Relaxed structures: IrLa on amorphous ZrO2

The learned potential PET-MAD made the oxide and the electrode by melting and quenching. DFT then relaxed the atoms toward forces of 0.1 eV/Å.

A periodic stack of oxide and electrode (Ir24La23O84Zr42), relaxed in r2SCAN:
173
Lattice="10.5 0 0 0 10.5 0 0 0 25.6864" pbc="T T T"
O 5.956 0.09 0.006
O 8.948 0.897 0.019
Zr 4.857 6.191 0.07
Zr 4.399 9.432 0.259
Zr 3.487 2.57 0.451
Zr 9.924 9.396 0.467
O 8.259 7.591 0.637
Zr 1.226 6.319 0.699
Zr 10.274 2.4 1.003
O 3.466 0.412 1.206
Zr 7.119 1.013 1.34
O 0.602 4.446 1.254
O 0.481 0.408 1.506
O 5.316 2.728 1.55
O 8.115 2.844 1.584
O 5.318 8.055 1.56
O 0.393 7.905 1.799
O 8.121 9.799 1.811
Zr 6.75 4.324 2.005
O 4.993 5.56 2.002
O 2.66 2.608 2.331
Zr 7.378 7.987 2.422
O 2.336 6.085 2.451
O 2.929 8.745 2.724
Zr 2.151 0.176 2.806
O 7.832 5.903 2.785
O 10.475 2.659 3.111
O 6.171 0.879 3.156
Zr 4.133 7.117 3.18
Zr 1.458 4.146 3.3
Zr 4.547 2.452 3.579
Zr 1.186 7.647 3.704
O 0.221 5.75 3.837
O 6.191 3.796 3.902
O 8.763 8.139 3.898
O 0.801 9.675 4.011
O 5.892 7.504 4.117
O 8.846 0.669 4.282
O 3.276 0.973 4.272
O 3.38 4.097 4.289
Zr 8.88 6.142 4.524
O 2.867 7.133 4.842
Zr 6.928 0.579 5.036
Zr 9.749 2.371 5.105
O 1.015 3.503 5.288
O 8.667 4.197 5.291
Zr 9.819 9.568 5.447
O 5.348 9.78 5.45
O 5.366 1.95 5.549
O 0.234 7.652 5.625
Zr 6.701 3.677 6.06
O 7.699 6.682 6.092
O 7.811 9.492 6.142
Zr 6.086 8.005 6.16
O 7.842 1.97 6.327
Zr 2.844 4.067 6.266
O 10.338 0.862 6.39
Zr 3.974 0.399 6.487
O 2.391 9.686 6.513
O 4.832 4.347 6.802
Zr 2.21 7.7 6.902
O 2.893 2.221 7.09
O 4.394 7.59 7.159
O 2.06 5.56 7.349
La 9.136 6.348 8.033
La 8.131 0.061 8.386
La 1.279 0.575 8.375
Ir 6.285 4.831 8.396
La 4.525 2.737 8.939
Ir 0.37 8.435 8.853
Ir 4.768 0.057 9.132
La 5.17 7.717 9.566
La 1.696 5.631 9.846
Ir 7.652 5.926 10.254
Ir 9.874 0.69 10.644
La 7.968 2.775 10.601
Ir 2.835 1.174 10.68
Ir 6.796 10.333 10.851
Ir 5.467 4.688 11.012
Ir 0.762 2.88 11.135
Ir 9.82 5.033 11.174
La 8.965 8.371 11.324
La 2.092 9.083 11.52
Ir 3.17 3.681 11.632
Ir 3.64 6.419 11.736
La 5.072 1.414 12.465
Ir 9.28 2.946 13.064
La 7.429 5.279 13.238
La 5.132 8.124 13.393
La 0.738 5.999 13.478
La 1.403 1.586 13.57
La 8.255 0.211 14.006
Ir 0.692 9.26 14.056
La 3.97 4.409 14.164
Ir 8.928 7.96 14.263
Ir 3.421 10.049 14.269
Ir 6.784 2.806 14.62
Ir 4.496 1.869 15.299
Ir 6.728 7.214 15.671
La 9.459 3.05 15.87
Ir 9.205 5.934 15.993
Ir 1.556 5.355 16.094
Ir 4.118 6.53 16.247
Ir 9.968 0.217 16.43
Ir 2.085 0.491 16.432
La 1.507 8.223 16.501
La 4.847 9.786 16.813
La 6.311 4.572 17.073
La 2.675 3.047 17.289
La 8.505 8.519 17.503
Zr 10.237 5.536 18.3
O 0.044 7.562 18.577
O 4.29 4.164 18.719
Zr 3.553 6.203 18.674
O 5.055 0.125 19.023
La 10.44 1.002 19.057
O 10.147 3.494 19.206
O 1.662 5.298 19.221
O 2.699 7.915 19.222
O 6.814 3.718 19.275
O 8.519 5.816 19.57
O 2.26 2.256 19.733
O 7.142 8.757 19.652
O 5.239 6.338 19.972
O 8.248 1.59 20.131
Zr 3.466 0.616 20.207
Zr 0.988 8.328 20.211
O 9.717 9.524 20.238
O 1.745 10.145 20.18
Zr 6.707 0.208 20.369
Zr 8.441 3.692 20.467
Zr 5.196 3.988 20.534
Zr 7.056 6.899 20.452
Zr 1.465 3.882 20.649
O 5.339 1.882 20.882
O 3.254 4.727 21.201
O 10.258 4.723 21.458
O 6.824 4.918 21.531
O 5.022 9.82 21.656
O 3.132 1.097 22.17
O 0.498 8.339 22.242
Zr 9.328 9.819 22.232
O 6.967 7.72 22.347
O 7.31 0.466 22.423
O 8.404 3.297 22.561
O 3.081 7.108 22.587
O 10.352 1.056 22.672
O 1.61 3.426 22.833
O 4.892 3.502 22.761
Zr 4.875 8.106 22.811
Zr 5.175 1.392 22.951
Zr 3.197 5.001 23.224
Zr 10.232 4.56 23.467
Zr 6.724 4.331 23.584
O 5.089 5.881 23.58
Zr 1.734 1.311 23.658
Zr 8.511 1.599 23.774
O 8.523 5.716 23.759
Zr 1.733 8.152 23.883
O 3.654 9.256 24.013
O 1.348 5.714 24.142
O 8.819 9.166 24.162
O 6.586 2.395 24.268
Zr 7.798 7.486 24.404
O 3.798 1.529 24.468
O 1.106 10.02 24.549
O 5.774 7.948 24.744
O 9.674 3.193 24.792
O 0.199 7.67 25.119
O 3.622 4.496 25.315
O 1.534 2.251 25.468
O 6.605 5.085 25.612
O 3.012 7.295 25.645

A periodic stack of oxide and electrode (Ir24La23O84Zr42), relaxed in r2SCAN:
173
Lattice="10.5 0 0 0 10.5 0 0 0 25.6946" pbc="T T T"
O 7.805 10.196 0.006
Zr 6.629 1.368 0.075
Zr 1.761 3.744 0.246
Zr 9.155 3.511 0.467
O 2.72 1.826 0.613
O 0.162 5.05 0.962
O 3.021 7.079 1.092
O 0.03 7.603 1.24
Zr 8.917 9.076 1.313
O 8.227 5.171 1.406
O 0.061 2.566 1.53
O 7.55 2.643 1.532
Zr 1.909 8.819 1.633
O 5.376 1.425 1.802
O 5.785 5.36 1.827
O 0.213 10.075 1.762
O 3.096 4.09 1.863
O 3.279 10.115 2.26
Zr 3.975 5.969 2.458
Zr 9.779 6.127 2.572
O 8.316 0.049 2.722
Zr 3.502 2.054 2.651
O 8.243 7.735 2.685
Zr 10.18 1.187 2.917
Zr 7.13 4.179 2.909
O 1.66 1.439 3.35
Zr 6.608 1.154 3.539
O 2.271 8.016 3.524
O 5.624 3.165 3.741
O 5.024 7.405 3.704
O 5.985 9.749 3.713
O 0.74 5.73 3.84
O 8.488 2.398 3.851
O 8.479 5.206 3.99
Zr 3.91 9.393 4.152
O 4.271 0.998 4.334
O 3.458 5.489 4.314
Zr 7.102 8.207 4.368
O 2.98 3.085 4.759
O 10.24 0.591 4.963
O 9.344 7.772 5.037
Zr 1.065 7.566 5.222
Zr 1.73 4.779 5.358
O 2.253 9.809 5.396
Zr 1.94 1.403 5.51
O 6.728 6.615 5.562
O 6.701 1.661 5.669
O 0.467 3.006 5.688
Zr 4.608 6.488 5.675
Zr 9.005 2.326 5.826
Zr 4.796 2.7 5.827
O 4.591 8.535 6.017
O 7.526 9.376 5.997
Zr 8.658 5.892 6.079
Zr 9.552 9.569 6.128
O 0.182 5.841 6.405
O 2.662 6.549 6.532
O 4.863 4.611 6.574
O 8.302 3.976 6.655
O 0.472 8.654 7.205
O 9.011 0.879 7.282
La 2.94 9.158 7.683
La 6.486 0.356 7.799
Ir 3.395 1.593 7.794
O 8.421 6.51 7.935
La 3.669 4.523 8.715
La 0.251 6.747 8.814
La 7.943 4.091 9.069
La 10.395 0.681 9.351
La 7.034 7.46 9.746
Ir 2.118 2.333 9.938
Ir 4.017 7.224 10.197
Ir 6.192 2.09 10.307
Ir 0.146 3.906 10.329
Ir 5.512 4.997 10.626
Ir 1.946 8.542 10.623
Ir 7.616 10.214 10.694
Ir 8.69 2.059 11.092
Ir 9.198 6.314 11.233
Ir 2.27 0.354 11.506
La 4.921 10.026 11.493
La 1.458 5.766 11.915
La 4.062 2.969 12.179
La 10.096 9.124 12.298
La 7.654 4.577 12.536
Ir 7.527 8.145 12.68
La 0.391 2.442 12.994
La 4.716 6.851 13.035
La 7.464 1.168 13.73
Ir 2.205 0.337 13.986
Ir 9.555 6.673 13.96
Ir 2.756 4.904 14.293
Ir 5.945 9.356 14.416
Ir 4.729 1.456 14.674
Ir 5.221 4.046 14.79
Ir 6.994 6.421 14.793
Ir 10.423 4.383 14.982
La 1.254 7.334 15.18
Ir 7.756 3.917 15.485
Ir 0.415 10.481 15.576
Ir 9.458 1.975 15.891
La 2.245 2.904 15.986
La 8.353 8.875 15.97
La 3.804 9.615 16.066
La 5.114 5.858 16.732
La 6.244 2.046 17.043
La 9.176 5.232 17.378
Ir 0.913 9.049 17.637
O 4.574 0.011 18.219
La 10.191 1.627 18.478
O 3.479 5.289 18.458
O 7.521 8.859 18.453
O 0.646 5.145 18.883
Zr 2.001 6.841 19.014
O 5.671 3.346 19.134
Zr 9.467 8.505 19.342
Zr 2.648 10.072 19.309
O 8.793 3.605 19.373
O 3.711 8.21 19.387
Zr 5.869 9.504 19.44
O 8.618 6.537 19.812
O 9.318 0.012 19.869
O 1.822 1.41 20.045
Zr 4.22 4.514 20.134
O 0.521 7.265 20.455
O 6.735 0.498 20.562
Zr 7.193 3.454 20.575
Zr 10.178 5.261 20.637
O 5.984 5.214 20.936
O 3.145 6.197 20.94
O 5.898 7.993 20.878
O 4.356 10.161 20.918
O 2.002 9.304 21.211
Zr 7.342 6.768 21.519
O 3.123 3.634 21.629
Zr 3.763 8.149 21.564
O 8.931 8.556 21.634
Zr 8.61 0.181 21.729
O 8.343 4.801 21.819
O 8.333 2.219 21.872
O 5.594 2.691 21.909
Zr 1.636 1.762 21.952
O 0.46 3.572 21.957
Zr 5.343 0.715 22.278
Zr 0.496 8.38 22.329
O 0.058 0.479 22.39
Zr 2.066 5.261 22.702
O 0.048 6.159 22.777
O 2.304 7.5 22.965
O 3.156 0.909 23.069
O 6.976 10.276 23.083
Zr 9.217 3.488 23.218
O 7.019 7.014 23.444
O 4.629 8.737 23.393
Zr 4.683 3.732 23.503
O 4.072 5.722 23.452
O 2.774 3.552 24.171
O 10.439 8.395 24.246
O 5.17 1.797 24.346
Zr 6.581 8.789 24.536
O 8.767 5.063 24.624
O 8.172 2.381 24.685
O 0.178 3.234 24.663
Zr 3.493 7.327 24.725
O 6.069 4.299 24.777
O 1.763 5.829 24.831
Zr 10.29 6.543 24.917
Zr 3.532 0.458 25.076
O 2.558 9.197 25.359
O 5.41 7.31 25.536
O 5.311 10.14 25.522
Zr 6.884 5.894 25.587
O 8.134 7.632 25.637

A periodic stack of oxide and electrode (Ir24La23O84Zr42), relaxed in r2SCAN:
173
Lattice="10.5 0 0 0 10.5 0 0 0 25.5689" pbc="T T T"
O 2.957 2.009 0.005
Zr 7.583 9.344 0.003
O 5.785 5.047 0.111
O 9.471 3.189 0.222
Zr 3.942 3.994 0.176
Zr 7.537 2.004 0.291
O 1.726 7.986 0.368
O 0.846 0.679 0.728
O 9.687 8.76 0.762
O 6.077 0.069 1.048
O 8.612 0.471 1.061
O 8.061 5.755 1.136
O 3.368 10.117 1.249
O 3.259 5.664 1.343
O 0.185 5.805 1.423
Zr 6.133 6.459 1.51
O 4.806 7.979 1.547
O 1.37 3.24 1.69
O 7.36 8.212 1.948
O 7.345 2.987 2.048
Zr 2.583 1.456 2.051
Zr 2.838 7.824 2.063
O 4.074 3.254 2.196
Zr 9.827 3.773 2.208
Zr 9.257 7.124 2.311
Zr 10.104 10.396 2.357
Zr 5.469 9.596 2.846
O 0.236 8.395 3.107
O 1.515 0.119 3.155
O 9.989 1.992 3.216
Zr 5.779 2.375 3.2
Zr 2.495 4.603 3.168
O 4.285 0.834 3.28
O 8.857 5.142 3.334
O 5.95 5.93 3.392
O 2.341 6.585 3.595
O 6.733 0.633 3.711
O 3.723 8.894 3.692
O 0.615 4.312 4.035
O 2.431 2.304 4.164
O 9.196 10.096 4.175
O 8.756 7.303 4.448
O 6.319 8.783 4.681
Zr 2.797 10.444 4.777
O 5.604 3.095 4.937
Zr 6.549 6.781 5.043
Zr 0.562 2.315 5.089
O 3.279 4.722 5.06
Zr 9.593 5.392 5.148
Zr 10.448 8.698 5.24
Zr 7.617 10.271 5.347
O 0.783 0.383 5.737
O 2.09 8.742 5.726
O 0.454 6.694 5.814
Zr 2.78 6.724 5.83
O 9.533 3.475 6.017
Zr 3.846 2.979 6.082
O 4.864 6.761 6.1
O 3.735 0.883 6.288
O 7.713 5.486 6.255
O 7.683 1.306 6.639
O 1.815 2.972 6.629
O 8.922 9.1 6.577
Zr 7.669 3.363 7.052
O 5.271 3.495 7.516
La 2.52 10.038 8.254
La 4.879 5.74 8.385
Ir 2.186 6.783 8.37
La 9.225 0.326 8.501
La 0.958 4.003 8.491
La 8.769 6.925 8.572
Ir 8.513 3.43 9.421
Ir 0.329 8.223 9.6
La 5.584 2.355 9.738
Ir 1.061 1.64 10.021
La 5.838 8.551 10.356
Ir 7.343 5.378 10.54
Ir 3.446 0.69 10.607
Ir 8.464 9.343 10.873
Ir 3.021 3.3 11.003
Ir 8.741 1.493 11.125
Ir 4.919 5.142 11.236
La 2.537 6.851 11.284
Ir 6.38 0.515 11.721
La 0.727 10.06 11.832
La 0.369 3.5 12.168
La 9.216 6.932 12.266
Ir 4.19 9.296 12.39
La 7.194 3.268 12.956
Ir 3.16 4.91 13.215
La 3.735 1.7 13.403
La 5.703 6.616 13.458
Ir 1.112 6.127 14.169
La 7.106 9.919 14.295
Ir 10.381 8.797 14.437
Ir 9.419 4.795 14.514
La 2.998 8.416 14.633
Ir 1.465 3.533 14.947
La 10.155 1.193 15.125
Ir 8.38 7.345 15.313
Ir 6.989 5.19 15.484
Ir 5.454 1.725 15.653
Ir 7.81 2.736 15.668
La 4.272 4.226 15.916
Ir 4.747 9.935 16.509
La 10.152 4.417 17.065
La 0.65 8.186 17.056
Ir 8.782 9.427 17.107
La 6.392 7.358 17.408
La 2.564 1.536 17.463
Ir 10.008 1.531 18.093
La 6.987 0.869 18.166
O 1.221 6.066 18.36
O 3.561 3.983 18.518
O 2.122 9.781 18.642
O 4.214 7.319 18.828
Zr 4.191 9.465 18.932
O 6.575 3.132 19.09
O 4.406 1.227 19.182
Zr 3.062 5.848 19.349
O 10.267 8.219 19.426
O 9.558 4.756 19.601
O 6.24 9.308 19.696
Zr 0.456 10.21 19.759
Zr 4.701 3.048 19.935
O 6.915 6.097 20.024
Zr 8.158 8.552 20.104
Zr 0.161 2.912 20.232
Zr 0.235 6.364 20.192
Zr 7.746 4.078 20.313
O 1.5 1.449 20.557
O 2.054 7.176 20.717
O 1.429 4.574 20.829
O 4.088 5.17 20.994
O 9.031 10.152 21.004
O 9.226 7.009 21.317
O 3.771 9.811 21.299
O 8.998 2.65 21.418
O 6.156 3.849 21.57
O 3.784 2.565 21.659
Zr 5.839 6.216 21.723
O 1.234 9.706 21.692
O 6.651 0.982 21.893
O 7.117 8.264 21.995
Zr 2.533 0.812 22.235
O 4.542 7.662 22.328
Zr 5.551 9.625 22.321
Zr 2.467 8.148 22.44
Zr 8.632 0.84 22.635
Zr 2.663 4.313 22.602
O 7.362 5.764 22.94
O 1.663 2.573 23.107
Zr 5.672 2.508 23.152
Zr 8.832 7.455 23.233
O 4.446 0.836 23.28
O 2.36 6.237 23.308
O 4.378 4.08 23.695
O 0.498 7.861 23.652
O 8.989 9.414 23.831
O 10.344 1.025 23.902
O 2.419 9.903 23.944
O 7.455 3.21 24.067
O 9.703 5.761 24.246
O 7.383 0.662 24.297
O 5.592 9.286 24.347
O 1.929 4.347 24.841
Zr 7.833 5.08 24.808
Zr 0.455 9.619 24.78
O 7.539 7.407 24.864
Zr 0.897 2.446 25.076
Zr 1.044 6.25 25.081
Zr 4.448 0.231 25.273
O 5.425 2.244 25.341

A periodic stack of oxide and electrode (Ir24La23O84Zr42), relaxed in r2SCAN:
173
Lattice="10.5 0 0 0 10.5 0 0 0 25.6562" pbc="T T T"
Zr 7.339 8.471 0.049
O 5.825 3.834 0.22
Zr 6.488 1.563 0.276
O 8.333 2.94 0.328
Zr 7.648 5.019 0.263
Zr 3.575 9.26 0.364
Zr 4.324 5.376 0.512
O 8.62 6.858 1.069
O 3.694 7.351 1.087
O 10.222 1.301 1.224
O 1.191 6.247 1.175
O 3.284 3.964 1.474
O 10.018 9.172 1.535
O 2.243 10.123 1.593
O 4.844 1.347 1.711
O 0.033 3.827 1.7
O 7.009 8.711 2.016
O 5.408 5.843 2.226
O 7.327 1.357 2.255
O 7.777 4.405 2.347
Zr 8.895 2.648 2.382
Zr 0.689 0.143 2.684
Zr 3.691 2.546 2.846
Zr 5.966 10.312 2.826
Zr 0.99 5.246 2.855
Zr 8.925 8.105 2.95
Zr 4.341 7.412 3.052
O 10.409 6.783 3.608
O 2.038 1.519 3.688
O 2.532 6.793 3.676
Zr 6.582 5.132 3.834
O 9.802 1.485 3.856
O 2.368 4.075 3.95
O 5.014 3.577 4.068
O 7.708 6.819 4.152
O 10.486 9.34 4.199
O 7.828 9.514 4.222
O 5.254 8.863 4.256
O 5.054 0.988 4.382
O 10.282 4.225 4.582
O 5.098 6.263 4.828
Zr 1.257 7.683 5.133
Zr 0.944 2.687 5.166
O 7.401 4.024 5.32
Zr 3.581 4.897 5.444
Zr 9.066 0.194 5.464
O 2.437 9.259 5.65
Zr 6.935 8.107 5.698
Zr 4.247 10.024 5.706
Zr 5.941 2.459 5.756
Zr 9.125 5.296 6.105
O 7.604 1.365 6.184
O 2.468 6.323 6.276
O 10.301 7.086 6.343
O 0.072 1.266 6.391
O 2.276 3.431 6.46
O 4.914 3.963 6.709
O 5.452 8.923 6.834
O 8.305 9.278 6.8
O 4.75 1.085 6.925
O 7.541 6.598 6.862
La 3.171 2.172 8.447
La 9.409 1.967 8.542
Ir 9.609 4.691 8.502
La 1.886 5.57 8.484
La 9.237 7.777 8.528
La 6.376 4.955 8.567
La 6.322 10.396 8.662
La 2.245 9.101 9.612
Ir 6.311 2.466 10.087
Ir 4.594 6.643 10.057
Ir 3.871 4.128 10.212
Ir 1.007 0.89 10.499
Ir 10.381 6.27 10.662
Ir 9.168 10.082 10.682
Ir 8.523 4.519 10.832
Ir 4.746 9.03 10.789
Ir 4.093 1.082 10.923
Ir 8.619 2.035 11.319
Ir 6.755 0.137 11.432
La 1.159 3.555 11.476
Ir 0.399 8.515 11.665
La 7.113 7.174 11.806
La 3.138 6.684 12.373
La 5.452 3.464 12.532
La 2.304 0.676 13.012
La 9.201 10.068 13.721
La 10.216 6.446 13.803
La 8.93 3.175 13.911
La 5.583 10.142 13.852
Ir 1.846 3.647 14.217
Ir 1.538 8.594 14.174
Ir 6.214 6.583 14.456
Ir 3.982 7.723 14.874
Ir 4.379 2.326 15.093
Ir 6.412 4.184 15.127
Ir 8.115 7.999 15.341
Ir 7.122 1.592 15.459
Ir 3.204 10.161 15.677
La 3.546 5.106 15.983
Ir 0.314 4.428 16.189
La 1.734 1.72 16.453
Ir 8.031 10.071 16.835
La 8.231 5.717 16.912
La 0.539 8.385 16.895
La 5.297 8.452 17.203
La 9.027 2.335 17.505
La 5.155 1.555 17.597
Zr 1.034 4.697 18.661
O 0.728 2.477 18.902
O 5.451 6.796 18.915
O 7.221 1.937 19.137
O 0.491 6.614 19.068
O 0.713 9.609 19.112
O 4.818 3.496 19.174
O 5.606 9.998 19.22
Zr 7.709 10.299 19.324
O 7.746 5.302 19.417
O 3.11 1.059 19.521
O 3.126 8.134 19.457
Zr 3.748 6.251 19.937
Zr 6.698 3.615 20.007
Zr 0.889 0.917 20.154
Zr 6.985 6.877 20.289
Zr 1.038 8.054 20.344
O 8.159 8.518 20.393
O 9.37 0.824 20.546
O 2.599 4.492 20.494
Zr 3.969 9.816 20.456
Zr 3.682 2.688 20.738
O 8.21 3.404 21.425
O 5.387 5.997 21.398
O 2.075 9.617 21.469
O 5.62 3.054 21.586
O 1.698 1.881 21.736
O 2.524 6.861 21.651
O 4.278 0.863 21.901
O 0.192 4.933 21.905
O 4.9 8.738 21.924
O 7.176 10.439 21.925
O 0.006 8.173 22.068
O 7.892 6.665 22.227
Zr 8.437 1.528 22.368
Zr 8.576 8.779 22.484
O 3.453 3.41 22.689
Zr 1.972 4.988 22.668
Zr 8.894 4.787 22.753
Zr 2.168 8.413 23.223
O 9.492 0.005 23.259
Zr 5.469 6.943 23.315
Zr 5.451 10.392 23.305
Zr 2.559 1.697 23.617
O 9.447 2.861 23.572
Zr 5.376 3.467 23.616
O 6.714 8.629 23.677
O 6.763 1.673 23.774
O 7.071 4.657 23.804
O 1.413 6.506 23.955
O 3.185 10.211 24.033
O 4.329 5.288 24.087
O 3.913 7.866 24.201
O 1.611 3.675 24.332
O 4.454 1.894 24.561
O 9.099 8.3 24.59
O 0.895 1.236 24.703
O 9.511 5.186 24.822
O 1.124 8.817 24.965
Zr 10.493 3.033 25.32
O 6.27 6.634 25.346
Zr 10.04 10.258 25.287
Zr 0.085 6.978 25.438
O 5.521 10.007 25.537
O 8.017 0.006 25.619

A periodic stack of oxide and electrode (Ir24La23O84Zr42), relaxed in r2SCAN:
173
Lattice="10.5 0 0 0 10.5 0 0 0 24.922" pbc="T T T"
Zr 5.447 5.2 0.041
Zr 2.719 8.22 0.237
Zr 10.161 0.191 0.283
Zr 7.817 2.741 0.524
Zr 2.54 2.693 0.551
Zr 10.317 5.586 0.611
O 1.351 9.582 0.849
O 3.716 4.32 0.851
O 6.462 9.393 1.017
O 1.451 6.78 1.079
O 4.147 6.782 1.107
O 6.743 6.684 1.189
O 1.054 1.484 1.401
O 6.321 1.452 1.472
O 1.198 4.14 1.478
O 9.077 4.135 1.457
O 3.838 9.406 1.54
O 6.403 4.089 1.644
O 9.269 9.498 1.764
O 8.904 1.497 1.856
O 3.679 1.789 2.164
Zr 2.704 5.513 2.25
Zr 5.394 8.006 2.243
O 9.548 6.565 2.258
Zr 2.408 0.175 2.473
Zr 7.524 10.394 2.601
Zr 10.285 2.771 2.849
Zr 7.754 5.619 2.862
Zr 5.444 2.797 3.12
Zr 9.763 8.283 3.345
O 4.017 4.436 3.54
O 3.366 7.137 3.574
O 6.038 6.683 3.671
O 0.944 9.708 3.715
O 1.605 2.052 3.843
O 5.866 9.37 3.792
O 1.533 4.935 3.911
O 9.34 4.258 3.997
O 6.726 1.318 4.093
O 6.63 4.249 4.291
O 9.719 1.578 4.397
O 8.597 9.636 4.42
O 3.305 10.1 4.352
O 8.606 6.725 4.644
O 4.445 2.236 4.859
O 0.575 7.384 4.909
Zr 4.601 5.963 4.99
Zr 2.362 8.358 5.029
Zr 2.603 3.491 5.065
Zr 7.107 8.152 5.076
Zr 10.415 5.458 5.219
Zr 5.042 0.303 5.26
Zr 0.887 0.762 5.408
Zr 8.141 0.913 5.721
Zr 7.412 4.492 6.19
O 6.274 6.305 6.202
O 3.699 7.43 6.19
O 1.157 4.352 6.318
O 4.017 4.532 6.28
O 2.107 1.97 6.438
O 1.496 9.545 6.507
O 7.397 2.551 6.724
O 9.908 0.842 6.875
O 9.119 5.203 6.947
O 4.365 0.504 7.093
Ir 6.904 9.584 7.191
La 9.853 9.006 7.736
La 4.638 2.736 7.833
La 0.972 3.094 8.356
La 5.116 6.571 8.361
La 3.021 9.827 8.575
La 8.067 1.502 9.07
La 8.857 5.68 9.423
Ir 6.809 9.056 9.709
Ir 6.311 3.943 10.013
Ir 0.592 7.869 10.022
Ir 3.595 4.152 10.087
Ir 1.223 5.358 10.218
Ir 3.068 7.161 10.164
Ir 2.688 1.652 10.339
Ir 0.378 0.442 10.385
Ir 9.625 3.089 10.627
Ir 9.048 9.155 10.586
Ir 4.869 8.691 11.133
La 5.181 1.122 11.39
La 2.147 9.418 12.17
La 1.412 3.496 12.419
La 4.352 5.829 12.409
La 7.518 3.729 12.555
La 0.119 6.766 12.839
La 9.42 0.631 13.065
La 7.143 8.051 13.055
Ir 4.529 9.172 13.829
Ir 6.506 0.481 13.871
Ir 9.39 4.963 14.373
Ir 2.567 7.185 14.38
La 3.06 1.366 14.734
Ir 3.757 4.49 14.75
Ir 5.696 2.647 14.808
Ir 6.461 5.241 14.758
Ir 0.193 2.578 14.87
Ir 0.488 8.736 14.931
Ir 8.51 9.326 15.128
Ir 2.848 9.337 15.987
La 8.255 3.113 16.171
La 1.358 5.394 16.19
La 4.809 7.044 16.216
La 8.578 6.916 16.392
La 6.189 10.457 16.596
La 0.086 0.346 16.819
La 4.474 3.48 17.268
Ir 3.451 0.872 17.735
O 8.235 1.16 17.655
O 10.335 6.191 18.152
O 5.437 8.611 18.161
O 3.142 6.802 18.266
O 1.936 4.139 18.575
O 7.51 6.805 18.644
Zr 3.317 8.877 18.618
O 8.465 3.866 18.767
O 10.405 2.182 18.971
O 5.193 5.075 19.014
Zr 1.942 2.124 19.421
Zr 8.352 1.708 19.542
Zr 10.405 4.446 19.498
Zr 6.851 8.496 19.59
O 1.389 9.065 19.606
O 6.772 0.123 19.678
Zr 7.078 5.117 19.673
Zr 3.239 5.342 19.694
Zr 10.487 7.575 19.662
Zr 4.978 1.111 20.04
O 8.92 8.781 20.131
O 6.642 2.714 20.228
O 3.696 3.008 20.251
O 1.245 6.032 20.287
O 3.981 9.879 20.626
O 9.224 5.791 20.653
O 5.776 7.524 20.851
O 0.811 3.495 21.061
O 3.012 7.607 21.245
O 9.229 0.791 21.253
O 2 1.196 21.337
O 6.827 5.063 21.64
Zr 2.114 9.639 21.642
O 3.131 4.936 21.754
O 0.468 8.124 21.912
O 8.773 3.324 22.04
O 5.035 1.681 22.051
Zr 9.336 9.399 22.174
Zr 3.379 2.916 22.334
Zr 1.697 6.221 22.32
Zr 10.454 2.163 22.447
Zr 6.628 3.099 22.367
O 8.123 7.7 22.476
Zr 4.646 7.922 22.456
Zr 8.586 5.627 22.669
O 0.427 0.02 23.12
O 4.931 3.916 23.377
O 0.147 5.387 23.409
O 3.146 9.3 23.389
O 5.858 9.368 23.403
O 1.723 2.902 23.588
O 3.044 6.8 23.684
O 5.83 6.776 23.703
O 6.906 1.675 23.891
O 7.398 4.331 24.075
O 8.665 9.667 24.105
O 9.584 2.035 24.343
O 3.798 1.521 24.362
Zr 7.366 8.041 24.465
Zr 5.464 0.476 24.595
O 8.809 6.578 24.574
